Relaxed structures: amorphous As19Ge17Te64

A learned potential made each cell by melting and quenching, and set its density. DFT then relaxed only the atoms.

A cell of the glass (As16Ge14Te53), relaxed in r2SCAN-D3:
83
Lattice="14.1399 0 0 0 14.1399 0 0 0 14.1399" pbc="T T T"
Te 12.891 8.102 0.065
Te 1.823 1.19 0.205
Ge 6.882 10.269 0.321
Te 3.357 12.681 0.646
Te 4.466 9.957 1.233
Te 12.022 11.409 1.27
Ge 10.733 6.587 1.62
Ge 12.058 13.976 1.703
Te 2.884 3.256 1.768
As 8.721 10.087 1.993
Te 10.567 3.833 2.137
Te 8.003 0.226 2.175
Te 5.456 1.565 2.24
Te 0.351 5.656 2.306
Ge 6.579 3.946 2.356
Te 8.371 7.523 2.434
Te 0.257 0.3 2.954
Ge 2.113 12.463 2.959
Te 5.063 5.823 3.327
Te 1.029 10.188 3.686
As 8.528 3.207 3.759
Te 12.384 6.799 3.785
Te 6.999 10.86 3.799
Ge 12.733 11.157 3.796
Te 10.805 0.252 4.001
Te 2.55 2.712 4.496
Te 4.073 13.351 4.481
Ge 0.951 4.749 4.65
Te 11 9.573 5.023
As 13.011 13.328 4.985
Te 8.621 5.045 5.627
Ge 6.078 5.732 5.724
Te 12.89 3.967 5.802
Te 2.072 6.797 5.828
Te 8.944 11.245 5.792
Te 4.514 11.17 6.116
Te 6.151 8.241 6.569
Te 1.19 12.691 7.101
Te 0.427 2.313 7.336
Te 4.953 4.086 7.442
Te 6.515 0.68 7.454
Te 10.334 2.039 7.683
Te 11.497 12.506 7.838
Ge 2.758 5.462 7.939
As 3.993 0.568 8.149
Te 13.32 9.359 8.23
As 3.494 12.253 8.292
As 0.718 4.42 8.849
Te 11.513 6.359 8.808
Te 7.485 12.737 8.943
Ge 5.712 7.703 9.08
As 13.786 11.826 9.092
Te 7.405 5.733 9.337
As 11.281 0.375 9.464
As 10.016 3.727 9.655
Te 3.298 7.19 9.804
Te 9.789 9.879 9.75
Ge 9.343 7.369 9.968
As 13.327 7.682 10.199
As 4.267 0.664 10.62
Ge 9.031 14.138 10.563
Te 6.112 9.703 10.715
Te 1.712 0.109 10.909
Te 7.998 2.367 10.887
As 1.464 3.317 10.925
Te 12.238 3.061 10.979
Te 4.102 3.271 10.988
Te 2.14 11.489 11.112
Ge 11.643 9.007 11.637
Te 12.271 11.556 11.877
Te 1.251 5.424 12.456
Te 9.449 7.197 12.613
Te 12.575 5.397 12.721
Ge 7.019 8.398 12.829
Te 6.664 12.383 12.94
As 9.138 13.293 12.935
As 0.49 11.662 13.182
Te 5.254 6.55 13.446
Te 1.218 9.168 13.489
Te 12.062 1.187 13.576
As 10.026 2.852 13.788
As 8.112 1.207 13.889
Te 6.882 4.424 13.907

A cell of the glass (As16Ge14Te53), relaxed in r2SCAN-D3:
83
Lattice="14.1399 0 0 0 14.1399 0 0 0 14.1399" pbc="T T T"
Te 7.579 2.837 0.199
Te 3.506 4.196 0.249
As 6.975 6.746 0.18
Ge 6.004 9 0.339
Te 13.164 1.568 0.53
Te 11.348 10.737 0.844
Te 4.867 0.296 1.038
As 0.395 5.722 1.193
As 12.374 6.909 1.646
Te 10.813 0.954 1.784
Te 3.728 8.866 1.777
Te 10.677 4.965 1.884
As 8.682 7.634 1.954
Te 7.613 10.15 1.999
Ge 14.045 3.462 2.142
As 3.973 11.552 2.341
Te 1.413 12.059 2.441
Te 4.828 5.699 2.488
Te 2.242 2.431 2.777
Te 11.535 12.611 2.892
Te 1.256 6.656 3.514
Te 5.796 3.532 3.9
As 7.44 6.923 3.998
Te 7.714 0.486 4.134
As 8.236 4.515 4.121
As 12.848 7.053 4.141
Te 12.714 3.745 4.348
Te 12.891 9.684 4.485
Te 1.368 0.63 4.683
Te 4.449 11.367 4.92
Te 5.156 14.014 5.009
Te 9.189 8.258 5.437
Te 11.401 0.47 5.688
Ge 0.555 2.812 5.914
As 9.107 13.266 5.952
Te 2.76 4.472 6.274
Te 2.499 8.621 6.288
Te 8.693 3.931 6.647
Ge 0.064 9.533 6.732
As 4.709 2.708 6.881
Te 0.69 12.131 6.901
As 5.949 6.742 7.233
Te 11.732 6.064 7.295
Ge 12.443 12.956 7.462
Te 10.765 10.963 7.609
Ge 6.405 4.381 7.826
Ge 8.24 7.599 7.786
Te 8.054 14.091 8.244
Te 13.843 2.656 8.388
Ge 13.189 7.874 8.447
Te 7.482 9.969 8.645
Ge 1.638 4.362 8.744
Ge 3.335 9.321 8.724
Te 3.842 1.422 9.012
Te 4.309 11.777 8.966
As 10.092 6.554 9.269
Ge 9.873 12.63 9.449
Te 4.834 7.279 9.514
Te 0.915 6.631 9.821
Te 12.099 13.962 9.854
As 11.381 8.645 9.962
As 1.909 12.416 9.989
Te 9.457 3.073 10.324
As 3.451 3.662 10.314
Te 1.318 9.832 10.337
Te 6.889 4.056 10.409
Ge 7.564 9.718 11.255
Te 6.539 0.021 11.623
Te 9.41 11.582 11.791
Te 12.701 5.215 12.125
Te 1.864 2.871 12.162
Te 8.498 7.472 12.207
Te 12.383 7.935 12.277
Te 5.221 10.214 12.273
Te 2.492 13.207 12.47
Te 4.064 6.35 12.813
Te 10.205 4.263 12.864
Te 13.026 11.805 13.078
As 5.295 2.041 13.258
Te 8.735 0.447 13.423
Te 1.988 8.969 13.734
Ge 1.275 11.505 14.027
Ge 6.599 12.746 13.989

A cell of the glass (As16Ge14Te53), relaxed in r2SCAN-D3:
83
Lattice="14.1399 0 0 0 14.1399 0 0 0 14.1399" pbc="T T T"
Te 11.712 4.848 0.102
As 13.401 13.492 0.189
Ge 3.245 0.664 0.511
Te 7.683 5.148 0.621
Te 3.558 9.957 0.617
Ge 6.331 7.39 0.706
Te 11.5 2.318 1.13
Te 3.188 3.178 1.334
Te 7.056 1.068 1.406
Te 10.339 8.553 1.439
As 1.432 10.259 2.138
As 7.148 10.908 2.143
Te 9.386 5.249 2.838
As 0.971 7.96 2.838
Te 3.15 13.519 2.758
Ge 9.473 10.533 2.893
Te 10.968 12.589 2.88
Ge 5.484 3.831 3.03
Te 6.35 8.564 3.051
Ge 5.641 0.01 3.302
As 12.988 8.639 3.934
Te 9.159 1.619 4.052
Te 2.624 9.386 4.31
Te 6.9 12.165 4.432
Te 4.089 5.676 4.511
As 1.519 4.96 4.56
Te 12.199 4.88 4.735
Te 0.438 12.387 4.721
Te 7.566 5.323 4.916
Te 5.085 1.914 5.073
Te 9.457 9.357 5.269
Ge 9.924 13.362 5.342
Te 11.887 1.072 5.655
Ge 7.553 2.752 5.71
As 13.928 10.083 5.734
Te 1.452 2.665 5.821
As 12.895 7.108 5.88
As 1.205 6.762 6.265
Te 4.197 12.116 6.502
Te 11.401 10.833 6.565
Te 5.242 8.637 6.965
Te 13.796 13.639 7.031
As 11.678 3.995 7.271
Te 5.299 5.944 7.691
As 5.75 13.923 7.684
Ge 14.078 3.484 7.771
Te 9.389 6.494 7.817
Te 2.272 11.05 8.166
Te 7.827 2.647 8.365
As 3.793 1.027 8.62
Te 1.185 5.628 8.609
As 11.851 6.081 8.653
Te 10.247 13.555 9.199
Te 4.031 9.287 9.407
Te 0.201 1.611 9.611
Te 7.906 10.176 9.57
Te 5.106 3.045 9.714
Te 13.903 9.182 9.836
Ge 8.431 7.656 9.941
As 6.292 12.903 9.885
Ge 10.434 10.976 10.005
Ge 8.093 0.539 10.084
Te 10.859 4.111 10.263
Te 6.061 6.551 10.373
Te 13.704 11.844 10.547
Te 3.868 13.544 10.726
Ge 12.897 2.924 11.369
Te 2.891 3.807 11.492
Te 10.375 7.452 11.69
As 1.023 8.424 11.991
Te 8.615 2.082 12.076
Te 2.373 10.664 12.385
Te 11.482 0.943 12.806
Te 10.11 11.717 12.756
Te 1.248 0.328 12.957
Te 0.066 4.457 13.017
Te 6.809 9.227 13.02
Ge 12.777 11.49 12.979
Te 5.454 0.293 13.34
Ge 9.395 9.226 13.289
As 4.604 4.111 13.442
Te 13.233 8.971 13.7
Te 3.92 6.612 14.109

A cell of the glass (As14Ge14Te51), relaxed in r2SCAN-D3:
79
Lattice="13.9198 0 0 0 13.9198 0 0 0 13.9198" pbc="T T T"
Te 7.478 2.964 0.306
Te 5.476 5.216 0.389
Te 0.164 10.189 0.493
Ge 6.773 10.588 0.53
As 11.309 3.357 0.888
Te 10.078 13.196 1.011
Ge 2.174 0.22 1.063
As 13.633 2.527 1.32
Te 13.492 13.814 1.275
Te 0.957 6.059 1.632
Te 3.497 12.025 1.747
Te 8.113 6.624 1.942
As 9.847 10.214 2.105
Te 3.218 2.175 2.404
As 1.714 9.349 2.734
As 7.479 10.315 2.911
Te 10.401 7.79 2.984
Te 4.572 8.755 3.101
Te 10.581 2.639 3.303
Te 6.902 0.929 3.4
As 13.147 2.905 3.787
Te 0.121 7.638 3.839
Ge 4.337 0.178 3.903
Te 5.571 4.387 3.89
Ge 6.574 6.838 4.128
Ge 7.747 12.509 4.171
Te 1.272 11.363 4.332
Te 10.385 12.609 4.569
Te 0.021 0.732 5.017
Te 1.344 4.685 5.456
Te 4.398 9.587 5.776
Te 9.026 4.748 6.115
Te 8.322 9.019 6.251
As 11.793 9.696 6.322
Ge 5.036 3.994 6.401
Te 4.044 1.535 6.539
Ge 1.511 2.29 6.516
Te 0.487 10.059 6.626
Te 6.647 12.226 6.567
Ge 5.823 7.65 6.903
As 10.607 13.244 7.071
Te 12.152 7.269 7.205
As 8.329 0.193 7.361
Te 3.16 5.572 7.379
Ge 9.566 6.984 7.375
Te 12.193 3.073 7.712
Te 7.202 3.841 7.928
Te 10.895 10.988 8.511
As 0.529 2.197 8.798
Ge 8.206 9.942 8.832
As 3.554 10.451 8.904
Te 0.257 13.509 8.913
Te 5.384 8.702 9.497
Te 8.892 7.458 9.824
Te 4.829 12.612 9.775
Te 8.561 0.021 9.966
Te 11.115 4.025 10.071
Te 4.798 5.435 10.245
Te 4.784 2.624 10.339
As 13.163 5.672 10.597
Te 1.617 10.051 10.636
Ge 7.168 11.772 10.851
Te 2.143 7.422 11.684
Te 13.347 13.505 11.682
Te 8.356 4.27 11.944
Te 12.362 10.903 11.972
As 6.591 6.201 12.12
Te 13.864 3.646 12.153
Te 2.511 0.552 12.387
Te 11.94 7.215 12.362
Ge 9.899 11.959 12.509
Ge 3.91 11.693 12.819
As 4.205 2.459 12.908
Te 2.455 4.545 13.114
Te 10.094 1.533 13.295
Te 6.397 12.951 13.335
Te 4.909 9.051 13.525
Te 9.083 9.561 13.549
Ge 0.296 7.708 13.571

A cell of the glass (As16Ge14Te53), relaxed in r2SCAN-D3:
83
Lattice="14.1399 0 0 0 14.1399 0 0 0 14.1399" pbc="T T T"
Te 0.505 0.802 0.17
As 13.683 5.325 0.454
Te 13.068 11.084 0.458
Ge 6.021 10.236 0.828
As 9.561 4.754 0.873
Te 7.521 13.716 1.117
Te 7.48 3.198 1.232
Te 2.009 4.73 1.167
As 4.55 1.082 1.256
Ge 2.232 2.129 1.583
Te 11.065 0.989 1.709
As 0.935 13.038 1.873
Te 5.714 7.841 2.127
Te 3.638 12.968 2.233
Te 9.453 10.747 2.303
Te 11.7 7.586 2.446
As 7.027 11.692 2.563
As 9.146 8.195 2.774
Te 1.862 9.744 2.8
Te 12.612 3.441 3.037
As 9.027 2.022 3.073
As 10.146 4.328 3.251
Te 0.099 5.638 3.938
Ge 3.93 8.637 3.931
As 1.709 2.237 4.007
Te 0.234 0.108 4.125
Te 12.586 11.132 4.617
Te 3.994 1.18 4.874
Ge 0.87 10.313 5.145
Te 5.586 3.39 5.217
Te 5.505 10.264 5.22
Te 9.351 7.881 5.382
Te 6.973 6.451 5.583
Te 10.726 0.948 5.653
Te 3.068 6.859 5.668
Te 7.15 13.819 5.774
Te 12.72 7.005 5.864
Ge 0.871 8.197 6.441
Te 2.215 12.051 6.539
Te 13.016 1.993 6.867
As 7.916 11.671 7.125
Te 11.764 10.459 7.169
Ge 8.813 0.893 7.378
As 9.654 4.601 7.505
As 4.511 9.505 7.523
Te 1.702 3.693 7.64
Ge 5.976 3.327 7.838
Ge 6.138 7.575 7.828
Ge 11.758 3.6 8.503
As 8.268 2.926 8.663
Ge 1.018 11.326 8.711
As 12.873 12.302 8.706
Te 5.956 11.278 8.83
Te 4.811 1.191 8.888
Te 1.083 8.717 8.978
Te 9.148 13.065 9.028
Te 13.876 5.088 9.149
Te 8.243 8.563 9.054
Te 5.393 5.463 9.248
Ge 9.397 6.244 9.379
Ge 2.619 2.393 9.684
Te 11.731 7.152 10.117
Te 0.767 0.598 10.226
Te 11.299 1.547 10.189
Te 2.414 12.555 10.565
Te 12.052 10.829 10.724
Te 3.944 9.64 11.337
Te 2.611 6.1 11.384
Te 8.628 5.292 11.688
As 2.544 3.534 11.951
As 5.863 7.936 11.96
Te 9.327 1.52 12.145
Ge 11.044 6.066 12.458
Te 5.053 3.316 12.592
Te 12.86 3.607 12.69
Te 4.674 0.6 12.788
Te 0.351 7.229 12.851
Te 11.514 12.543 12.865
Te 7.688 9.317 13.209
Te 4.355 6.773 13.834
Te 3.852 11.162 13.791
Ge 10.696 2.781 13.987
Te 11.805 8.48 13.977

A cell of the glass (As16Ge14Te53), relaxed in r2SCAN-D3:
83
Lattice="14.1399 0 0 0 14.1399 0 0 0 14.1399" pbc="T T T"
Te 13.463 2.038 0.454
Te 0.335 11.924 0.517
As 5.708 1.184 0.742
Te 6.891 3.644 0.866
Te 9.84 8.883 0.95
Te 4.641 5.436 1.369
Te 3.268 1.797 1.451
Te 6.254 9.879 1.684
Te 9.887 1.075 1.946
As 8.467 12.959 1.984
Te 3.564 10.117 2.193
Te 2.071 6.879 2.318
Te 10.268 4.851 2.591
Te 8.7 7.128 2.763
Te 11.597 11.407 2.815
Te 6.221 13.902 2.925
Te 0.287 4.764 2.979
As 8.224 3.369 3.342
Te 0.478 0.204 3.571
Ge 4.719 4.683 3.841
Te 3.861 2.203 4.093
Te 3.163 12.131 4.128
Ge 10.53 0.873 4.475
Ge 13.35 12.197 4.495
Te 9.254 10.706 4.644
Te 12.891 1.885 4.917
Te 6.979 5.183 4.93
Te 1.12 10.454 4.88
As 1.417 4.298 5.349
Te 6.571 9.799 5.372
Te 3.256 6.126 5.454
Ge 9.819 12.991 5.788
As 7.148 1.489 5.936
Te 11.297 8.034 5.924
Te 9.485 2.763 5.973
As 11.833 5.53 6.326
Te 12.22 12.546 6.848
Ge 0.048 5.479 7.053
Te 2.446 14.059 7.225
Te 5.533 3.079 7.344
Te 7.886 13.646 7.49
Te 0.959 7.855 7.747
Te 4.144 11.31 7.803
Te 6.029 9.139 7.983
Ge 12.246 9.38 8.088
Ge 10.986 5.536 8.603
Te 8.653 6.703 8.603
As 0.82 11.612 8.949
Te 0.393 3.799 9.046
Te 9.728 10.559 8.962
Te 4.52 1.198 9.136
As 0.636 14.075 9.094
Te 3.984 6.497 9.47
As 8.391 3.05 9.574
Te 10.796 12.943 9.803
Te 10.988 3.268 9.883
As 2.892 10.982 10.069
Te 11.989 7.445 10.156
As 0.492 7.699 10.303
Ge 1.716 5.542 10.495
Ge 7.932 5.224 10.674
Te 13.288 11.164 10.995
As 3.732 13.076 11.121
Te 6.397 10.503 11.192
As 1.75 0.398 11.273
Te 8.117 1.349 11.55
Ge 8.859 9.701 11.477
Te 5.686 6.245 11.639
Te 5.511 2.177 11.689
Ge 14.1 13.262 12.44
Te 11.996 0.579 12.729
Te 9.576 5.66 12.674
As 1.917 4.659 12.806
Te 3.133 8.822 13.034
Ge 0.72 9.956 12.964
Te 13.495 4.344 13.101
Te 10.005 11.471 13.083
As 8.325 7.867 13.199
Ge 6.216 11.395 13.63
Te 3.817 12.453 13.688
As 8.01 13.083 13.682
Te 13.391 7.922 13.752
Ge 1.628 6.877 13.873
